Relaxed structures from a DFT study of Ge on Al's site at the intrinsic stacking fault on (111) in AlN (F-43m)

They can include metastable forms, forms that only their symmetry keeps from distorting, and reference structures, such as a clean host or a free molecule. Many lattices were held, and may come from another functional. Learned potentials proposed many of the starting structures, and made any amorphous part.

A periodic cell with the fault and a point defect at one site (131 Al, 1 Ge and 132 N atoms, charge +1), relaxed in r2SCAN:
264
Lattice="9.2651 -5.3492 0 0 10.6984 0 0 0 27.6933" pbc="T T T"
Al 4.633 -2.675 0.014
Al 7.721 -2.675 0.014
Al 0 0 0.015
Al 3.089 0 0.014
Al 6.177 0 0.015
Al 1.544 2.675 0.014
Al 4.633 2.675 0.014
Al 7.721 2.674 0.014
Al 0 5.349 0.014
Al 3.089 5.349 0.015
Al 6.177 5.349 0.014
Al 1.544 8.024 0.014
N 4.633 -2.675 1.914
N 7.721 -2.674 1.914
N 0.001 0 1.915
N 3.089 0 1.915
N 6.177 0 1.915
N 1.545 2.675 1.915
N 4.633 2.675 1.915
N 7.721 2.675 1.914
N 0 5.349 1.914
N 3.089 5.349 1.915
N 6.177 5.349 1.914
N 1.545 8.024 1.914
Al 6.177 -3.566 2.532
Al 1.545 -0.892 2.532
Al 4.633 -0.892 2.531
Al 7.722 -0.892 2.532
Al 0 1.783 2.532
Al 3.089 1.783 2.531
Al 6.178 1.783 2.531
Al 1.544 4.458 2.531
Al 4.633 4.458 2.532
Al 7.721 4.458 2.532
Al 0 7.132 2.532
Al 3.089 7.132 2.532
N 6.177 -3.566 4.433
N 1.545 -0.892 4.435
N 4.633 -0.892 4.435
N 7.722 -0.892 4.435
N 0 1.783 4.435
N 3.089 1.783 4.435
N 6.178 1.783 4.435
N 1.545 4.458 4.435
N 4.634 4.458 4.435
N 7.721 4.458 4.435
N 0.001 7.132 4.433
N 3.089 7.133 4.435
Al 7.721 -4.458 5.05
Al 3.089 -1.784 5.049
Al 6.178 -1.784 5.05
Al 1.543 0.891 5.045
Al 4.635 0.891 5.045
Al 7.722 0.892 5.05
Al 0 3.567 5.049
Al 3.089 3.568 5.045
Al 6.178 3.567 5.049
Al 1.544 6.242 5.05
Al 4.634 6.242 5.05
Al 0 8.914 5.05
N 7.721 -4.459 6.952
N 3.089 -1.781 6.958
N 6.178 -1.783 6.952
N 1.544 0.891 6.955
N 4.633 0.891 6.955
N 7.722 0.891 6.952
N 0.003 3.565 6.958
N 3.089 3.566 6.955
N 6.175 3.565 6.958
N 1.545 6.241 6.952
N 4.633 6.241 6.952
N 0 8.915 6.952
Al 3.089 -0.001 7.543
Al 1.544 2.675 7.543
Al 4.633 2.675 7.543
Al 4.635 -2.675 7.569
Al 7.72 -2.677 7.568
Al 6.182 -0.003 7.568
Al 7.723 2.673 7.569
Al 9.261 5.346 7.568
Al 0.001 5.351 7.568
Al 3.089 5.354 7.568
Al 6.176 5.351 7.569
Al 1.542 8.023 7.569
N 4.631 -2.671 9.468
N 7.726 -2.675 9.468
N 0 0 9.47
N 3.088 0.011 9.475
N 6.176 0 9.47
N 1.554 2.669 9.475
N 4.623 2.669 9.475
N 7.717 2.674 9.468
N 0.003 5.345 9.468
N 3.088 5.349 9.47
N 6.175 5.345 9.469
N 1.546 8.027 9.469
Al 6.177 -3.566 10.097
Al 9.241 -3.581 10.108
Al 4.657 -0.906 10.108
Al 7.724 -0.894 10.1
Ge 3.088 1.783 10.099
Al 6.202 1.768 10.108
Al 1.545 4.485 10.108
Al 4.633 4.486 10.108
Al 7.718 4.455 10.1
Al 0 7.132 10.097
Al 3.089 7.136 10.1
Al 1.519 9.792 10.108
N 6.177 -3.567 11.987
N 1.546 -0.891 11.989
N 4.631 -0.891 11.989
N 7.72 -0.892 11.989
N 0.001 1.783 11.989
N 3.088 1.782 11.977
N 6.175 1.783 11.989
N 1.544 4.456 11.989
N 4.633 4.455 11.989
N 7.722 4.457 11.989
N 0 7.132 11.987
N 3.088 7.131 11.989
Al 6.18 -1.787 12.628
Al 9.261 -1.781 12.629
Al 1.52 0.877 12.636
Al 4.656 0.877 12.636
Al 7.726 0.89 12.628
Al 3.088 3.593 12.635
Al 6.181 3.568 12.629
Al 9.262 3.562 12.628
Al 1.543 6.245 12.628
Al 4.634 6.245 12.628
Al 7.716 6.239 12.628
Al 3.088 8.91 12.629
N 7.722 -4.458 14.503
N 3.088 -1.784 14.503
N 6.175 -1.783 14.502
N 1.548 0.894 14.5
N 4.628 0.893 14.5
N 7.719 0.892 14.503
N 0 3.566 14.503
N 3.088 3.561 14.5
N 6.177 3.566 14.503
N 1.544 6.239 14.502
N 4.632 6.239 14.502
N 0.001 8.915 14.503
Al 6.176 -3.567 15.132
Al 9.263 -3.565 15.133
Al 4.631 -0.894 15.133
Al 7.72 -0.892 15.132
Al 3.088 1.783 15.14
Al 6.178 1.784 15.133
Al 1.542 4.457 15.133
Al 4.634 4.457 15.133
Al 7.721 4.457 15.132
Al 0 7.132 15.132
Al 3.088 7.131 15.132
Al 1.545 9.804 15.133
N 6.176 -3.567 17.008
N 1.544 -0.891 17.008
N 4.632 -0.891 17.008
N 7.721 -0.892 17.008
N 0.001 1.782 17.008
N 3.088 1.783 17.011
N 6.175 1.782 17.008
N 1.545 4.456 17.008
N 4.631 4.456 17.008
N 7.72 4.457 17.008
N 0 7.132 17.008
N 3.088 7.132 17.008
Al 3.088 -1.784 17.635
Al 6.177 -1.784 17.635
Al 1.543 0.891 17.637
Al 4.633 0.891 17.637
Al 7.721 0.891 17.635
Al 0 3.566 17.635
Al 3.088 3.566 17.637
Al 6.176 3.566 17.635
Al 1.544 6.24 17.635
Al 4.632 6.24 17.635
Al 7.72 6.24 17.635
Al -0.001 8.915 17.635
N 7.721 -4.458 19.522
N 3.088 -1.783 19.522
N 6.176 -1.783 19.522
N 1.544 0.891 19.523
N 4.632 0.891 19.523
N 7.72 0.891 19.522
N 0 3.566 19.522
N 3.088 3.566 19.523
N 6.176 3.566 19.522
N 1.544 6.24 19.522
N 4.632 6.24 19.522
N 0 8.915 19.522
Al 4.632 -2.675 20.154
Al 7.721 -2.675 20.154
Al 0 0 20.155
Al 3.088 -0.001 20.155
Al 6.177 -0.001 20.155
Al 1.544 2.674 20.155
Al 4.633 2.674 20.156
Al 7.721 2.674 20.154
Al 0 5.349 20.154
Al 3.088 5.349 20.155
Al 6.177 5.349 20.154
Al 1.544 8.023 20.154
N 4.632 -2.675 22.045
N 7.721 -2.675 22.045
N 0 0 22.045
N 3.088 0 22.045
N 6.177 0 22.045
N 1.544 2.674 22.045
N 4.633 2.674 22.046
N 7.721 2.674 22.045
N 0 5.349 22.044
N 3.088 5.349 22.045
N 6.177 5.349 22.044
N 1.544 8.024 22.045
Al 6.177 -3.566 22.673
Al 1.544 -0.892 22.674
Al 4.633 -0.892 22.674
Al 7.721 -0.892 22.674
Al 0 1.783 22.674
Al 3.088 1.783 22.674
Al 6.177 1.783 22.674
Al 1.544 4.458 22.674
Al 4.633 4.458 22.674
Al 7.721 4.458 22.673
Al 0 7.132 22.673
Al 3.088 7.132 22.674
N 6.177 -3.566 24.567
N 1.544 -0.892 24.567
N 4.633 -0.892 24.567
N 7.721 -0.892 24.567
N 0 1.783 24.567
N 3.089 1.783 24.567
N 6.177 1.783 24.567
N 1.544 4.457 24.567
N 4.633 4.457 24.567
N 7.721 4.457 24.567
N 0 7.132 24.567
N 3.088 7.132 24.567
Al 7.721 -4.458 25.191
Al 3.089 -1.783 25.191
Al 6.177 -1.783 25.191
Al 1.544 0.891 25.191
Al 4.633 0.891 25.191
Al 7.721 0.891 25.191
Al 0 3.566 25.191
Al 3.089 3.566 25.191
Al 6.177 3.566 25.191
Al 1.544 6.24 25.191
Al 4.633 6.24 25.191
Al 0 8.915 25.191
N 7.721 -4.458 27.087
N 3.089 -1.783 27.087
N 6.177 -1.783 27.087
N 1.545 0.891 27.088
N 4.633 0.891 27.088
N 7.721 0.891 27.087
N 0 3.566 27.087
N 3.089 3.566 27.087
N 6.177 3.566 27.087
N 1.544 6.241 27.087
N 4.633 6.24 27.087
N 0 8.915 27.087

A periodic cell with the fault and a point defect at one site (131 Al, 1 Ge and 132 N atoms, charge +1), relaxed in r2SCAN:
264
Lattice="9.2651 -5.3492 0 0 10.6984 0 0 0 27.6933" pbc="T T T"
Al 4.636 -2.676 0.006
Al 7.72 -2.677 0.006
Al 6.182 -0.003 0.006
Al 7.723 2.672 0.006
Al 9.261 5.346 0.006
Al 0.002 5.351 0.006
Al 3.089 5.354 0.006
Al 6.177 5.351 0.006
Al 1.543 8.023 0.006
N 4.632 -2.671 1.907
N 7.727 -2.676 1.906
N 0.002 0 1.908
N 3.09 0.011 1.913
N 6.178 -0.001 1.908
N 1.556 2.668 1.914
N 4.624 2.668 1.914
N 7.718 2.674 1.907
N 0.004 5.345 1.907
N 3.09 5.348 1.908
N 6.176 5.345 1.907
N 1.548 8.027 1.906
Al 6.178 -3.567 2.536
Al 9.242 -3.581 2.547
Al 4.659 -0.907 2.547
Al 7.726 -0.894 2.539
Ge 3.09 1.782 2.538
Al 6.203 1.768 2.547
Al 1.546 4.485 2.547
Al 4.634 4.485 2.547
Al 7.72 4.455 2.538
Al 0.001 7.132 2.536
Al 3.09 7.135 2.538
Al 1.521 9.792 2.547
N 6.179 -3.567 4.426
N 1.548 -0.892 4.428
N 4.633 -0.892 4.428
N 7.722 -0.892 4.428
N 0.003 1.783 4.428
N 3.09 1.782 4.417
N 6.177 1.783 4.428
N 1.546 4.455 4.428
N 4.635 4.455 4.428
N 7.724 4.457 4.428
N 0.002 7.131 4.426
N 3.09 7.131 4.428
Al 6.182 -1.787 5.067
Al 9.263 -1.782 5.068
Al 1.521 0.876 5.074
Al 4.659 0.876 5.074
Al 7.727 0.889 5.067
Al 3.09 3.594 5.074
Al 6.183 3.568 5.068
Al 9.264 3.562 5.067
Al 1.545 6.244 5.067
Al 4.636 6.245 5.067
Al 7.718 6.239 5.067
Al 3.09 8.91 5.068
N 1.55 0.893 6.947
N 4.63 0.893 6.947
N 3.09 3.561 6.947
N 7.724 -4.458 6.95
N 3.09 -1.784 6.951
N 6.177 -1.783 6.951
N 7.722 0.891 6.95
N 0.001 3.565 6.951
N 6.179 3.565 6.951
N 1.546 6.239 6.95
N 4.634 6.239 6.95
N 0.003 8.915 6.95
Al 4.634 -2.676 7.589
Al 7.722 -2.675 7.589
Al 3.09 -0.004 7.589
Al 6.179 -0.001 7.589
Al 1.543 2.675 7.589
Al 4.637 2.675 7.59
Al 7.723 2.674 7.589
Al 0.001 5.349 7.589
Al 3.09 5.35 7.589
Al 6.179 5.349 7.589
Al 1.546 8.022 7.589
Al 0.001 10.697 7.589
N 4.633 -2.676 9.474
N 7.722 -2.675 9.474
N 0.002 0 9.473
N 3.089 -0.001 9.473
N 6.177 0 9.473
N 1.545 2.674 9.473
N 4.633 2.674 9.473
N 7.722 2.674 9.474
N 0.001 5.349 9.474
N 3.089 5.347 9.473
N 6.178 5.349 9.474
N 1.545 8.023 9.474
Al 6.178 -3.567 10.11
Al 1.545 -0.893 10.109
Al 4.633 -0.893 10.109
Al 7.721 -0.892 10.109
Al 0.001 1.783 10.109
Al 3.089 1.782 10.109
Al 6.178 1.783 10.11
Al 1.545 4.457 10.109
Al 4.634 4.457 10.11
Al 7.722 4.457 10.109
Al 0.001 7.132 10.11
Al 3.089 7.131 10.109
N 6.177 -3.567 11.997
N 1.544 -0.892 11.996
N 4.633 -0.892 11.996
N 7.721 -0.892 11.996
N 0 1.783 11.996
N 3.088 1.783 11.996
N 6.177 1.783 11.996
N 1.544 4.457 11.996
N 4.633 4.457 11.996
N 7.721 4.457 11.996
N 0 7.132 11.997
N 3.089 7.131 11.996
Al 7.721 -4.458 12.629
Al 3.088 -1.784 12.628
Al 6.177 -1.783 12.629
Al 1.544 0.891 12.628
Al 4.633 0.891 12.629
Al 7.721 0.891 12.629
Al 0 3.566 12.628
Al 3.089 3.566 12.629
Al 6.177 3.566 12.629
Al 1.544 6.24 12.629
Al 4.633 6.24 12.629
Al 0 8.915 12.629
N 7.72 -4.458 14.509
N 3.088 -1.783 14.509
N 6.176 -1.783 14.509
N 1.543 0.891 14.509
N 4.632 0.891 14.509
N 7.72 0.891 14.509
N -0.001 3.566 14.509
N 3.088 3.566 14.509
N 6.176 3.566 14.509
N 1.543 6.241 14.509
N 4.632 6.241 14.509
N -0.001 8.915 14.509
Al 6.176 -3.566 15.128
Al 1.543 -0.892 15.128
Al 4.632 -0.892 15.128
Al 7.72 -0.892 15.128
Al -0.001 1.783 15.128
Al 3.088 1.783 15.128
Al 6.176 1.783 15.128
Al 1.543 4.458 15.128
Al 4.632 4.458 15.128
Al 7.72 4.458 15.128
Al -0.001 7.132 15.128
Al 3.088 7.132 15.128
N 6.175 -3.566 17.012
N 9.264 -3.566 17.012
N 1.543 -0.891 17.012
N 4.631 -0.891 17.012
N 7.719 -0.891 17.012
N 3.087 1.783 17.012
N 6.175 1.783 17.012
N 9.264 1.783 17.012
N 1.543 4.458 17.012
N 4.631 4.458 17.012
N 7.719 4.458 17.012
N 3.087 7.132 17.012
Al 7.719 -4.457 17.627
Al 3.087 -1.783 17.627
Al 6.175 -1.783 17.627
Al 9.264 -1.783 17.627
Al 1.543 0.892 17.627
Al 4.631 0.892 17.627
Al 7.719 0.892 17.627
Al 3.087 3.566 17.627
Al 6.175 3.566 17.627
Al 9.264 3.566 17.627
Al 1.543 6.241 17.627
Al 4.631 6.241 17.627
N 7.719 -4.457 19.523
N 3.087 -1.783 19.523
N 6.175 -1.783 19.523
N 9.263 -1.783 19.523
N 1.543 0.892 19.523
N 4.631 0.892 19.524
N 7.719 0.892 19.523
N 3.087 3.566 19.524
N 6.175 3.567 19.523
N 9.264 3.567 19.523
N 1.542 6.241 19.523
N 4.631 6.241 19.523
Al 9.263 -5.349 20.144
Al 4.631 -2.674 20.144
Al 7.719 -2.674 20.144
Al 3.087 0 20.144
Al 6.175 0 20.145
Al 9.263 0 20.144
Al 1.542 2.675 20.144
Al 4.631 2.675 20.144
Al 7.719 2.675 20.144
Al 3.087 5.35 20.145
Al 6.175 5.35 20.144
Al 1.543 8.024 20.144
N 9.264 -5.349 22.045
N 4.631 -2.674 22.044
N 7.719 -2.674 22.044
N 3.087 0 22.045
N 6.175 0 22.045
N 9.264 0 22.044
N 1.543 2.675 22.045
N 4.631 2.675 22.045
N 7.72 2.675 22.044
N 3.087 5.349 22.045
N 6.175 5.35 22.044
N 1.543 8.024 22.044
Al 6.175 -3.566 22.662
Al 9.263 -3.566 22.662
Al 1.543 -0.892 22.662
Al 4.631 -0.892 22.662
Al 7.72 -0.891 22.662
Al 3.087 1.783 22.661
Al 6.176 1.784 22.662
Al 9.264 1.783 22.662
Al 1.542 4.458 22.662
Al 4.632 4.458 22.662
Al 7.72 4.458 22.662
Al 3.087 7.133 22.662
N 6.176 -3.566 24.564
N 1.544 -0.892 24.565
N 4.632 -0.892 24.565
N 7.721 -0.892 24.565
N -0.001 1.783 24.565
N 3.088 1.783 24.566
N 6.177 1.783 24.566
N 1.543 4.458 24.565
N 4.633 4.458 24.566
N 7.72 4.458 24.565
N 0 7.132 24.564
N 3.088 7.133 24.565
Al 7.72 -4.458 25.18
Al 6.177 -1.784 25.18
Al 9.264 -1.782 25.179
Al 1.542 0.89 25.175
Al 4.634 0.891 25.175
Al 7.722 0.891 25.18
Al 3.088 3.568 25.175
Al 6.177 3.567 25.179
Al 9.264 3.565 25.18
Al 1.543 6.242 25.18
Al 4.633 6.242 25.18
Al 3.088 8.914 25.179
N 7.721 -4.459 27.083
N 3.089 -1.781 27.088
N 6.178 -1.784 27.083
N 1.545 0.891 27.086
N 4.634 0.891 27.086
N 7.722 0.89 27.084
N 0.003 3.564 27.089
N 3.089 3.566 27.086
N 6.175 3.564 27.089
N 1.545 6.241 27.083
N 4.633 6.241 27.083
N 0 8.915 27.083
Al 3.089 -0.001 27.673
Al 1.545 2.674 27.674
Al 4.634 2.674 27.673

A periodic cell with the fault and a point defect at one site (131 Al, 1 Ge and 132 N atoms, charge +1), relaxed in r2SCAN:
264
Lattice="9.2651 -5.3492 0 0 10.6984 0 0 0 27.6933" pbc="T T T"
Al 4.636 -2.677 0.017
Al 7.721 -2.646 0.025
Ge 0 -0.001 0.015
Al 3.113 -0.015 0.025
Al 6.178 0 0.014
Al 1.544 2.702 0.025
Al 4.63 2.672 0.017
Al 7.696 2.66 0.024
Al 3.089 5.348 0.014
Al 6.153 5.334 0.024
Al 0.001 5.353 0.017
Al 1.569 8.009 0.025
N 4.633 -2.676 1.906
N 7.722 -2.677 1.907
N 0.001 -0.001 1.896
N 3.088 -0.001 1.907
N 6.177 -0.001 1.904
N 1.545 2.671 1.907
N 4.634 2.674 1.906
N 7.723 2.674 1.906
N 0.001 5.347 1.907
N 3.089 5.348 1.905
N 6.179 5.349 1.906
N 1.543 8.023 1.907
Al 4.638 -0.894 2.545
Al 7.72 -0.888 2.546
Al 3.093 1.784 2.546
Al 6.174 1.778 2.545
Al 1.546 4.461 2.545
Al 4.629 4.455 2.545
Al 0 7.126 2.546
Al 3.093 7.127 2.545
Al 6.174 7.133 2.546
Al 0.001 1.81 2.553
Al 7.697 4.442 2.553
Al 1.57 9.791 2.553
N 4.632 -0.893 4.43
N 7.721 -0.895 4.43
N 0.001 1.777 4.427
N 3.089 1.781 4.43
N 6.178 1.781 4.429
N 1.545 4.454 4.43
N 4.634 4.456 4.43
N 7.725 4.458 4.426
N 0.001 7.13 4.43
N 3.088 7.13 4.43
N 6.177 7.13 4.43
N 1.541 9.807 4.427
Al 6.177 -1.785 5.068
Al 1.547 0.891 5.069
Al 4.634 0.89 5.068
Al 7.722 0.889 5.068
Al 0.001 3.566 5.068
Al 3.09 3.564 5.068
Al 6.176 3.563 5.068
Al 1.545 6.238 5.068
Al 4.633 6.239 5.068
Al 7.719 6.24 5.069
Al 0.001 8.91 5.069
Al 3.091 8.912 5.068
N 7.722 -4.459 6.952
N 6.177 -1.784 6.953
N 1.545 0.89 6.952
N 4.633 0.89 6.953
N 7.722 0.89 6.953
N 0.001 3.563 6.952
N 3.09 3.565 6.953
N 6.179 3.565 6.952
N 1.545 6.239 6.953
N 4.633 6.24 6.953
N 0.001 8.914 6.952
N 3.088 8.914 6.952
Al 7.721 -2.676 7.588
Al 3.089 -0.001 7.588
Al 6.177 -0.001 7.588
Al 1.545 2.673 7.588
Al 4.634 2.673 7.588
Al 7.722 2.673 7.588
Al 0.001 5.347 7.588
Al 3.089 5.348 7.588
Al 6.177 5.348 7.588
Al 1.545 8.022 7.588
Al 4.633 8.023 7.588
Al 0.001 10.697 7.588
N 4.633 -2.675 9.476
N 7.722 -2.675 9.476
N 0.001 -0.001 9.476
N 3.089 0 9.476
N 6.177 -0.001 9.476
N 1.545 2.674 9.476
N 4.634 2.674 9.475
N 7.722 2.674 9.476
N 0.001 5.348 9.476
N 3.089 5.349 9.476
N 6.177 5.349 9.475
N 1.544 8.023 9.476
Al 6.177 -3.566 10.108
Al 1.545 -0.892 10.109
Al 4.633 -0.892 10.109
Al 7.721 -0.892 10.109
Al 0.001 1.783 10.109
Al 3.089 1.783 10.108
Al 6.177 1.783 10.109
Al 1.545 4.457 10.109
Al 4.634 4.457 10.108
Al 7.721 4.457 10.109
Al 0 7.131 10.108
Al 3.089 7.132 10.109
N 6.177 -3.565 11.998
N 1.545 -0.891 11.999
N 4.633 -0.891 11.999
N 7.721 -0.891 11.999
N 0.001 1.784 11.999
N 3.089 1.784 11.999
N 6.177 1.784 11.999
N 1.545 4.458 11.999
N 4.633 4.458 11.999
N 7.722 4.458 11.999
N 0.001 7.133 11.999
N 3.089 7.133 11.999
Al 7.721 -4.457 12.628
Al 3.089 -1.782 12.628
Al 6.177 -1.782 12.628
Al 1.545 0.892 12.628
Al 4.633 0.892 12.628
Al 7.722 0.892 12.628
Al 0 3.567 12.628
Al 3.089 3.567 12.628
Al 6.177 3.567 12.628
Al 1.544 6.241 12.628
Al 4.633 6.241 12.628
Al 0.001 8.916 12.628
N 7.722 -4.456 14.511
N 3.089 -1.782 14.511
N 6.177 -1.782 14.511
N 1.545 0.893 14.511
N 4.633 0.893 14.511
N 7.721 0.893 14.511
N 0.001 3.568 14.511
N 3.089 3.568 14.511
N 6.177 3.567 14.511
N 1.545 6.242 14.511
N 4.633 6.242 14.511
N 0.001 8.917 14.511
Al 6.177 -3.565 15.126
Al 1.545 -0.89 15.126
Al 4.633 -0.89 15.126
Al 7.721 -0.89 15.126
Al 0.001 1.785 15.127
Al 3.089 1.785 15.126
Al 6.177 1.784 15.126
Al 1.545 4.459 15.126
Al 4.633 4.459 15.126
Al 7.721 4.459 15.126
Al 0 7.134 15.126
Al 3.089 7.134 15.127
N 6.177 -3.564 17.012
N 1.545 -0.889 17.013
N 4.633 -0.889 17.012
N 7.721 -0.889 17.012
N 0 1.785 17.013
N 3.089 1.785 17.013
N 6.177 1.785 17.012
N 1.544 4.46 17.013
N 4.633 4.46 17.012
N 7.721 4.46 17.012
N 0.001 7.134 17.012
N 3.089 7.135 17.013
Al 7.721 -4.455 17.623
Al 3.089 -1.781 17.624
Al 6.177 -1.781 17.623
Al 1.545 0.894 17.623
Al 4.633 0.894 17.623
Al 7.721 0.894 17.623
Al 0 3.568 17.624
Al 3.089 3.568 17.623
Al 6.177 3.568 17.623
Al 1.545 6.243 17.624
Al 4.633 6.243 17.623
Al 0 8.917 17.623
N 7.721 -4.455 19.523
N 3.088 -1.781 19.524
N 6.177 -1.781 19.523
N 1.545 0.893 19.523
N 4.633 0.894 19.523
N 7.722 0.893 19.522
N 0 3.568 19.523
N 3.089 3.568 19.523
N 6.177 3.568 19.523
N 1.544 6.242 19.523
N 4.633 6.243 19.523
N 0.001 8.917 19.523
Al 4.633 -2.673 20.14
Al 7.721 -2.672 20.14
Al 0 0.002 20.138
Al 3.089 0.002 20.14
Al 6.177 0.002 20.14
Al 1.545 2.677 20.139
Al 4.633 2.677 20.14
Al 7.721 2.676 20.139
Al 0 5.351 20.14
Al 3.089 5.351 20.14
Al 6.177 5.351 20.14
Al 1.545 8.025 20.14
N 4.633 -2.673 22.043
N 7.72 -2.673 22.043
N 0 0.001 22.042
N 3.089 0.002 22.043
N 6.177 0.001 22.041
N 1.545 2.676 22.043
N 4.633 2.676 22.043
N 7.722 2.675 22.042
N 0 5.35 22.043
N 3.089 5.35 22.042
N 6.177 5.351 22.043
N 1.544 8.024 22.043
Al 6.176 -3.564 22.657
Al 1.546 -0.892 22.651
Al 4.634 -0.89 22.658
Al 7.721 -0.889 22.658
Al 0 1.786 22.651
Al 3.09 1.785 22.656
Al 6.177 1.784 22.658
Al 1.545 4.46 22.658
Al 4.632 4.459 22.658
Al 7.719 4.458 22.651
Al 0 7.132 22.656
Al 3.089 7.133 22.658
N 6.179 -3.567 24.566
N 1.545 -0.892 24.562
N 4.633 -0.892 24.562
N 7.721 -0.891 24.561
N 0 1.784 24.562
N 3.086 1.782 24.566
N 6.176 1.783 24.561
N 1.544 4.458 24.561
N 4.632 4.457 24.561
N 7.721 4.458 24.562
N 0 7.134 24.566
N 3.09 7.132 24.562
Al 7.721 -4.457 25.15
Al 3.093 -1.786 25.178
Al 6.177 -1.781 25.179
Al 1.545 0.892 25.15
Al 4.634 0.89 25.179
Al 7.719 0.891 25.179
Al 0 3.571 25.178
Al 3.088 3.568 25.179
Al 6.173 3.564 25.178
Al 1.547 6.24 25.179
Al 4.631 6.239 25.179
Al 0 8.915 25.15
N 7.732 -4.464 27.084
N 3.088 -1.783 27.08
N 6.179 -1.787 27.079
N 1.534 0.885 27.084
N 4.628 0.891 27.079
N 7.724 0.895 27.079
N 0 3.566 27.08
N 3.086 3.561 27.079
N 6.177 3.566 27.08
N 1.543 6.244 27.079
N 4.638 6.24 27.079
N 0 8.926 27.084
